Relaxed crystal structures

Pd2SI2 (I41/amd), relaxed in r2SCAN:
{"group": "I4_1/amd", "origin": 2, "cell": {"a": 7.309, "c": 11.441}, "sites": [["Pd", "8c", 0, 0, 0], ["S", "4a", 0, 0.75, 0.125], ["I", "8e", 0, 0.25, 0.1657]]}

Pd4Se3S (P42/nmc), relaxed in r2SCAN:
{"group": "P4_2/nmc", "origin": 1, "cell": {"a": 7.262, "c": 6.398}, "sites": [["S", "2a", 0, 0, 0], ["Se", "2b", 0, 0, 0.5], ["Se", "4d", 0, 0.5, 0.9845], ["Pd", "8g", 0, 0.2452, 0.237]]}
